Relaxed surfaces of NiVCuO4 (Cmcm)

Miller indices refer to the conventional cell with roughly a = 5.7 Å, b = 8.6 Å, c = 6.2 Å. A slab's termination, or an adsorbate's site, needn't be the most stable one. Unless it was free, the lattice is the bulk crystal's, which may come from another functional.

A (010) slab with CO added as an adsorbate (1 C, 4 Cu, 4 Ni, 17 O and 4 V atoms), relaxed in r2SCAN+U with the first 10 atoms held:
30
Lattice="5.6701 0 0 0 6.1575 0 0 0 23.3898" pbc="T T F"
O 5.657 0.215 6.008
O 0.016 2.862 6.004
Cu 0.001 4.617 6.064
V 5.669 1.54 7.005
O 1.49 1.54 8.065
O 4.177 1.541 8.062
Ni 2.836 0.021 8.438
Ni 2.832 3.061 8.437
O 1.472 4.621 8.458
O 4.194 4.618 8.458
V 5.669 4.607 9.438
Cu 5.659 1.435 9.599
O 2.829 0.156 10.423
O 2.836 2.885 10.419
O 5.665 3.205 10.406
O 0.004 5.915 10.538
Cu 2.835 4.606 11.286
V 2.834 1.523 11.436
O 1.379 1.53 12.426
O 4.295 1.53 12.413
Ni 0.003 3.049 12.397
Ni 5.668 6.119 12.606
O 1.355 4.529 12.812
O 4.318 4.529 12.807
V 2.838 4.52 13.851
C 5.661 0.141 14.709
Cu 2.819 1.494 14.683
O 2.854 5.889 14.796
O 2.821 3.241 14.917
O 0.003 0.049 15.83

A (010) slab with CO added as an adsorbate (1 C, 4 Cu, 4 Ni, 17 O and 4 V atoms, net moment 2 μB), relaxed in r2SCAN+U with the first 10 atoms held:
30
Lattice="5.6701 0 0 0 6.1575 0 0 0 23.3898" pbc="T T F"
O 5.657 0.215 6.008
O 0.016 2.862 6.004
Cu 0.001 4.617 6.064
V 5.669 1.54 7.005
O 1.49 1.54 8.065
O 4.177 1.541 8.062
Ni 2.836 0.021 8.438
Ni 2.832 3.061 8.437
O 1.472 4.621 8.458
O 4.194 4.618 8.458
V 0.005 4.584 9.437
Cu 0.011 1.375 9.601
O 2.708 0.184 10.397
O 2.915 2.921 10.4
O 0.028 3.174 10.373
O 5.652 5.878 10.591
Cu 3.115 4.745 11.276
V 2.895 1.558 11.42
O 4.447 1.36 12.294
Ni 5.597 2.963 12.395
O 1.571 1.748 12.481
Ni 5.556 6.035 12.516
O 1.002 4.558 12.791
O 3.869 3.957 12.887
V 2.461 4.358 13.876
C 5.413 6.144 14.316
O 2.686 5.859 14.568
Cu 2.426 1.468 14.73
O 2.158 3.218 15.075
O 5.401 0.007 15.444

A (010) slab with CO added as an adsorbate (1 C, 4 Cu, 4 Ni, 17 O and 4 V atoms), relaxed in r2SCAN+U with the first 10 atoms held:
30
Lattice="5.6701 0 0 0 6.1575 0 0 0 23.3898" pbc="T T F"
O 5.657 0.215 6.008
O 0.016 2.862 6.004
Cu 0.001 4.617 6.064
V 5.669 1.54 7.005
O 1.49 1.54 8.065
O 4.177 1.541 8.062
Ni 2.836 0.021 8.438
Ni 2.832 3.061 8.437
O 1.472 4.621 8.458
O 4.194 4.618 8.458
V 5.668 4.619 9.428
Cu 5.664 1.542 9.583
O 2.837 0.191 10.439
O 2.84 2.892 10.439
O 5.666 5.982 10.449
O 5.665 3.258 10.451
Cu 2.818 4.621 11.282
V 2.818 1.542 11.475
O 1.335 1.541 12.398
Ni 0.012 6.134 12.45
O 4.286 1.54 12.5
Ni 0.014 3.106 12.453
O 1.353 4.621 12.809
O 4.345 4.618 12.766
V 2.875 4.617 13.847
Cu 3.968 1.539 14.704
O 2.929 3.21 14.726
O 2.933 6.018 14.737
C 5.488 1.52 15.655
O 0.676 1.493 16.396

A (010) slab with H2O added as an adsorbate (4 Cu, 2 H, 4 Ni, 17 O and 4 V atoms), relaxed in r2SCAN+U with the first 10 atoms held:
31
Lattice="5.6701 0 0 0 6.1575 0 0 0 23.3898" pbc="T T F"
O 5.657 0.215 6.008
O 0.016 2.862 6.004
Cu 0.001 4.617 6.064
V 5.669 1.54 7.005
O 1.49 1.54 8.065
O 4.177 1.541 8.062
Ni 2.836 0.021 8.438
Ni 2.832 3.061 8.437
O 1.472 4.621 8.458
O 4.194 4.618 8.458
V 5.668 4.615 9.437
Cu 5.668 1.478 9.593
O 2.83 0.163 10.426
O 2.837 2.896 10.419
O 5.665 3.228 10.431
O 0.002 5.938 10.511
Cu 2.833 4.612 11.293
V 2.833 1.534 11.436
O 1.38 1.541 12.421
O 4.288 1.542 12.42
Ni 0.002 3.053 12.42
Ni 5.668 6.143 12.577
O 1.359 4.554 12.822
O 4.313 4.552 12.829
V 2.833 4.542 13.85
O 0.002 0.309 14.643
Cu 2.854 1.491 14.754
O 2.801 3.239 14.873
O 2.861 5.881 14.889
H 0.798 6.114 15.074
H 4.888 6.089 15.074

A (010) slab with H2O added as an adsorbate (4 Cu, 2 H, 4 Ni, 17 O and 4 V atoms), relaxed in r2SCAN+U with the first 10 atoms held:
31
Lattice="5.6701 0 0 0 6.1575 0 0 0 23.3898" pbc="T T F"
O 5.657 0.215 6.008
O 0.016 2.862 6.004
Cu 0.001 4.617 6.064
V 5.669 1.54 7.005
O 1.49 1.54 8.065
O 4.177 1.541 8.062
Ni 2.836 0.021 8.438
Ni 2.832 3.061 8.437
O 1.472 4.621 8.458
O 4.194 4.618 8.458
V 5.668 4.608 9.438
Cu 5.66 1.461 9.6
O 2.836 0.161 10.423
O 2.843 2.893 10.42
O 5.662 3.217 10.425
O 0.002 5.928 10.518
Cu 2.849 4.612 11.294
V 2.832 1.53 11.432
O 1.369 1.532 12.401
Ni 0.009 3.055 12.423
O 4.272 1.536 12.463
Ni 0.017 6.127 12.584
O 1.376 4.531 12.824
O 4.338 4.561 12.818
V 2.863 4.535 13.858
Cu 3.064 1.479 14.475
O 0.072 0.329 14.638
O 2.905 3.219 14.863
O 2.843 5.888 14.874
H 0.959 0.105 14.986
H 5.085 5.991 15.146

A (010) slab with H2O added as an adsorbate (4 Cu, 2 H, 4 Ni, 17 O and 4 V atoms), relaxed in r2SCAN+U with the first 10 atoms held:
31
Lattice="5.6701 0 0 0 6.1575 0 0 0 23.3898" pbc="T T F"
O 5.657 0.215 6.008
O 0.016 2.862 6.004
Cu 0.001 4.617 6.064
V 5.669 1.54 7.005
O 1.49 1.54 8.065
O 4.177 1.541 8.062
Ni 2.836 0.021 8.438
Ni 2.832 3.061 8.437
O 1.472 4.621 8.458
O 4.194 4.618 8.458
V 5.668 4.609 9.438
Cu 5.669 1.461 9.602
O 2.833 0.164 10.422
O 2.833 2.894 10.421
O 5.669 3.219 10.426
O 5.668 5.928 10.518
Cu 2.833 4.614 11.283
V 2.833 1.531 11.435
O 1.382 1.535 12.428
O 4.285 1.535 12.428
Ni 5.668 3.052 12.421
Ni 5.668 6.131 12.584
O 1.355 4.548 12.822
O 4.312 4.548 12.822
V 2.833 4.541 13.852
Cu 2.831 1.488 14.609
O 5.668 0.311 14.651
O 2.833 3.236 14.872
O 2.833 5.881 14.887
H 0.787 6.118 15.095
H 4.877 6.119 15.093

A (010) slab (4 Cu, 4 Ni, 16 O and 4 V atoms), relaxed in r2SCAN+U with the first 10 atoms held:
28
Lattice="5.6701 0 0 0 6.1575 0 0 0 23.3898" pbc="T T F"
O 5.657 0.215 6.008
O 0.016 2.862 6.004
Cu 0.001 4.617 6.064
V 5.669 1.54 7.005
O 1.49 1.54 8.065
O 4.177 1.541 8.062
Ni 2.836 0.021 8.438
Ni 2.832 3.061 8.437
O 1.472 4.621 8.458
O 4.194 4.618 8.458
V 5.668 4.619 9.428
Cu 5.669 1.541 9.588
O 2.833 0.181 10.436
O 2.833 2.899 10.435
O 5.668 3.261 10.456
O 5.668 5.978 10.455
Cu 2.833 4.618 11.304
V 2.833 1.54 11.462
O 1.359 1.54 12.433
O 4.307 1.54 12.434
Ni 5.668 3.098 12.453
Ni 5.668 6.14 12.453
O 1.341 4.619 12.829
O 4.325 4.619 12.829
V 2.833 4.618 13.887
Cu 2.833 1.538 14.823
O 2.833 3.295 14.886
O 2.833 5.939 14.889
